Relaxed structures from a DFT study of one Al atom on free-standing monolayer 1H-MoS2 with two S vacancies, one in each face and as close as they can be, at 6% biaxial tension

They can include metastable forms and reference structures, such as a clean host or a free molecule. Learned potentials proposed many of the starting structures, and made any amorphous part.

A slab (AlMo27S52, net moment 1 μB), relaxed in r2SCAN+rVV10:
80
Lattice="15.1323 8.7367 0 -15.1323 8.7367 0 0 0 17" pbc="T T F"
S -5.069 2.929 6.998
S 5.056 2.919 7.016
S -1.707 3.014 6.982
S 1.693 2.965 7
S -10.071 5.815 7.005
S -6.729 5.833 6.989
S -0.003 5.838 7.009
S 3.375 5.845 6.996
S 6.733 5.823 7.001
S 10.099 5.835 7.022
S -3.384 5.877 6.983
S -11.706 8.72 6.993
S -8.376 8.737 6.994
S -5.05 8.747 6.989
S -1.688 8.738 6.983
S 1.687 8.724 6.984
S 5.048 8.723 6.99
S 8.369 8.725 6.991
S 11.696 8.739 6.993
S -3.392 11.624 6.985
S 0.002 11.614 6.984
S 3.402 11.601 6.976
S 6.727 11.641 6.986
S -6.723 11.659 6.999
S -1.724 14.51 6.985
S 1.771 14.491 6.968
Mo 0.037 15.231 8.434
Mo -1.949 1.158 8.486
Mo -6.741 3.894 8.491
Mo -0.016 3.906 8.51
Mo 3.372 3.93 8.509
Mo 6.738 3.891 8.506
Mo -3.394 3.959 8.486
Mo -8.389 6.796 8.498
Mo -5.056 6.816 8.493
Mo -1.696 6.819 8.494
Mo 1.689 6.808 8.498
Mo 5.053 6.798 8.501
Mo 8.397 6.798 8.507
Mo 11.784 6.809 8.523
Mo -10.035 9.691 8.507
Mo -6.714 9.716 8.499
Mo -3.369 9.704 8.492
Mo 0.001 9.689 8.482
Mo 3.372 9.686 8.489
Mo 6.713 9.702 8.496
Mo 10.021 9.703 8.493
Mo -13.217 9.83 8.529
Mo -5.045 12.613 8.503
Mo -1.711 12.571 8.476
Mo 1.728 12.556 8.468
Mo 5.057 12.596 8.49
Mo 3.379 15.51 8.503
Al 14.978 8.647 9.682
S -5.074 2.936 9.985
S -1.752 3.009 10.028
S 1.701 2.976 10.026
S -6.725 5.828 9.999
S -0.008 5.85 9.993
S 6.729 5.825 10.009
S 10.096 5.827 10
S -3.383 5.873 10.001
S 3.374 5.856 10.008
S -11.692 8.718 10.025
S -8.368 8.732 10.007
S -5.044 8.745 10.001
S -1.682 8.744 9.995
S 1.681 8.737 9.995
S 5.043 8.732 10.001
S 8.37 8.734 10.01
S 11.685 8.773 10.032
S -3.373 11.628 10.001
S 0.007 11.618 9.971
S 3.386 11.612 9.992
S 6.725 11.645 9.997
S -10.072 11.656 9.996
S -6.719 11.654 10.007
S -1.664 14.485 10.009
S 1.71 14.46 10.004
S 5.061 14.542 9.989

A slab (AlMo27S52, net moment 1 μB), relaxed in r2SCAN+rVV10:
80
Lattice="15.1323 8.7367 0 -15.1323 8.7367 0 0 0 17" pbc="T T F"
S -5.064 2.923 7.003
S 5.062 2.923 7.002
S -1.691 2.995 6.989
S 1.689 2.995 6.988
S -10.077 5.816 7.021
S -6.723 5.825 7.004
S -0.001 5.839 7.02
S 6.721 5.826 7.003
S 10.074 5.817 7.021
S -3.373 5.868 6.998
S 3.371 5.869 6.997
S -11.694 8.702 6.988
S -8.365 8.722 6.998
S -5.045 8.736 7.004
S -1.686 8.739 7.003
S 1.683 8.739 7.003
S 5.043 8.737 7.005
S 8.363 8.723 6.999
S 11.691 8.702 6.989
S -6.727 11.644 7.003
S -3.398 11.619 6.998
S -0.002 11.627 7.002
S 3.395 11.619 6.998
S 6.724 11.645 7.004
S -1.751 14.512 6.989
S 1.748 14.512 6.989
Mo -1.91 1.101 8.425
Mo 1.908 1.102 8.424
Mo -0.001 15.27 8.424
Mo -6.733 3.886 8.501
Mo -3.38 3.937 8.485
Mo -0.001 3.895 8.519
Mo 3.378 3.938 8.484
Mo 6.731 3.886 8.5
Mo -11.76 6.789 8.52
Mo -8.389 6.792 8.509
Mo -5.048 6.804 8.507
Mo -1.689 6.813 8.509
Mo 1.687 6.813 8.508
Mo 5.046 6.805 8.507
Mo 8.387 6.792 8.509
Mo 11.757 6.789 8.52
Mo -10.033 9.694 8.484
Mo -6.717 9.705 8.507
Mo -3.371 9.699 8.507
Mo -0.001 9.7 8.5
Mo 3.368 9.7 8.507
Mo 6.714 9.705 8.508
Mo 10.031 9.694 8.485
Mo -5.058 12.604 8.509
Mo -1.722 12.578 8.485
Mo 1.719 12.578 8.485
Mo 5.055 12.605 8.51
Al 0 0 9.654
S -5.057 2.919 9.984
S -1.735 2.936 10.005
S 1.733 2.936 10.004
S 5.054 2.918 9.983
S -10.079 5.819 10.002
S -6.722 5.82 10.009
S -3.371 5.848 10.008
S -0.001 5.836 10.002
S 3.369 5.848 10.008
S 6.719 5.82 10.008
S 10.077 5.818 10.002
S -8.384 8.731 10.008
S -5.045 8.736 10.011
S -1.682 8.743 10.008
S 1.679 8.743 10.008
S 5.042 8.736 10.012
S 8.381 8.731 10.009
S -11.723 8.77 10.005
S 11.721 8.77 10.005
S -6.733 11.646 10.008
S -3.381 11.63 10.008
S -0.002 11.636 9.984
S 3.378 11.63 10.008
S 6.73 11.646 10.009
S -1.677 14.503 10.005
S 1.674 14.503 10.005

A slab (AlMo27S52, net moment 1 μB), relaxed in r2SCAN+rVV10:
80
Lattice="15.1323 8.7367 0 -15.1323 8.7367 0 0 0 17" pbc="T T F"
S -3.287 5.994 6.941
S 8.16 8.576 6.935
S -1.622 3.007 6.994
S 1.8 3.033 6.96
S 6.645 5.736 6.987
S -10.025 5.798 7.011
S -6.648 5.751 7.003
S 0.055 5.878 7.007
S 3.376 5.878 6.989
S 11.453 8.578 6.974
S -11.645 8.702 6.973
S -8.324 8.668 6.989
S -5.011 8.732 6.997
S 4.985 8.737 6.992
S -1.635 8.805 6.991
S 1.685 8.783 6.989
S -10.057 11.598 7.007
S -6.736 11.585 6.99
S -3.368 11.626 6.994
S 6.782 11.63 7.003
S 0.025 11.692 7.005
S 3.403 11.656 6.995
S -5.153 14.455 7.002
S -1.757 14.542 6.99
S 1.75 14.562 6.984
S 10.277 11.526 7.054
Al -0.546 0.813 8.5
Mo 2.034 1.174 8.5
Mo 0.147 3.933 8.5
Mo 3.424 3.95 8.5
Mo -3.222 4.196 8.5
Mo -8.322 6.745 8.5
Mo 8.267 6.69 8.5
Mo -11.71 6.788 8.5
Mo -4.985 6.803 8.5
Mo 5.019 6.792 8.5
Mo -1.632 6.889 8.5
Mo 1.711 6.857 8.5
Mo 9.723 9.42 8.5
Mo -9.985 9.633 8.5
Mo -6.694 9.665 8.5
Mo -3.337 9.715 8.5
Mo 3.349 9.728 8.5
Mo 6.65 9.667 8.5
Mo 0.027 9.76 8.5
Mo 12.102 10.362 8.5
Mo -5.081 12.542 8.5
Mo -8.414 12.555 8.5
Mo -1.704 12.611 8.5
Mo 1.74 12.632 8.5
Mo 5.097 12.596 8.5
Mo 8.486 12.557 8.5
Mo 0.011 15.317 8.5
Mo -3.498 15.404 8.5
S 10.277 11.526 9.946
S -1.622 3.007 10.006
S 1.8 3.033 10.04
S 6.645 5.736 10.013
S -10.025 5.798 9.989
S -6.648 5.751 9.997
S 0.055 5.878 9.994
S 3.376 5.878 10.011
S 11.453 8.578 10.027
S -11.645 8.702 10.028
S -8.324 8.668 10.011
S -5.011 8.732 10.003
S 4.985 8.737 10.008
S -1.635 8.805 10.009
S 1.685 8.783 10.011
S -10.057 11.598 9.993
S -6.736 11.585 10.01
S -3.368 11.626 10.006
S 6.782 11.63 9.997
S 0.025 11.692 9.995
S 3.403 11.656 10.005
S -5.153 14.455 9.998
S -1.758 14.542 10.011
S 1.75 14.562 10.016
S -3.287 5.994 10.06
S 8.16 8.576 10.065

A slab (Mo27S52), relaxed in r2SCAN+rVV10:
79
Lattice="15.1323 8.7367 0 -15.1323 8.7367 0 0 0 17" pbc="T T F"
S -1.651 2.814 7
S 1.653 2.827 6.997
S -5.04 2.909 7.001
S 5.038 2.91 7
S -10.127 5.845 7.007
S -6.736 5.827 7.002
S -3.358 5.802 7.001
S -0.002 5.782 7.007
S 3.357 5.807 7.001
S 6.734 5.829 7.002
S 10.123 5.846 7.008
S -8.429 8.742 7.001
S -5.046 8.735 7.001
S -1.682 8.726 7.002
S 1.679 8.727 7.002
S 5.043 8.738 7.002
S 8.427 8.743 7.002
S -11.864 8.756 7
S 11.868 8.757 7.001
S -6.719 11.654 7.002
S -3.352 11.661 7.001
S -0.003 11.654 7.001
S 3.346 11.664 7.002
S 6.716 11.655 7.002
S -1.623 14.628 6.998
S 1.615 14.633 7
Mo -1.594 0.919 8.5
Mo 1.601 0.936 8.499
Mo 0 3.808 8.5
Mo -6.728 3.883 8.5
Mo -3.356 3.851 8.5
Mo 3.355 3.858 8.5
Mo 6.726 3.884 8.5
Mo -11.835 6.832 8.5
Mo -8.427 6.803 8.5
Mo -5.044 6.787 8.5
Mo -1.681 6.773 8.5
Mo 1.678 6.775 8.5
Mo 5.042 6.791 8.5
Mo 8.425 6.805 8.501
Mo 11.833 6.832 8.501
Mo -10.119 9.716 8.5
Mo -6.733 9.708 8.5
Mo -3.361 9.71 8.5
Mo -0.002 9.705 8.5
Mo 3.356 9.712 8.5
Mo 6.731 9.71 8.501
Mo 10.118 9.716 8.501
Mo -5.029 12.631 8.5
Mo -1.665 12.637 8.5
Mo 1.657 12.641 8.5
Mo 5.025 12.632 8.5
Mo -0.012 15.619 8.5
S -1.65 2.814 10
S 1.653 2.827 10.002
S -5.04 2.909 10
S 5.038 2.91 10
S -10.126 5.846 9.993
S -6.736 5.828 9.998
S -3.358 5.802 9.999
S -0.002 5.782 9.993
S 3.357 5.807 9.999
S 6.733 5.829 9.999
S 10.123 5.846 9.994
S -8.429 8.742 9.999
S -5.046 8.735 9.998
S -1.682 8.726 9.998
S 1.679 8.727 9.999
S 5.043 8.738 9.999
S 8.427 8.743 9.999
S -11.865 8.757 10
S 11.869 8.757 10
S -6.719 11.654 9.999
S -3.351 11.661 10
S -0.003 11.654 10
S 3.346 11.664 9.999
S 6.716 11.655 9.999
S -1.623 14.628 10.003
S 1.615 14.633 10
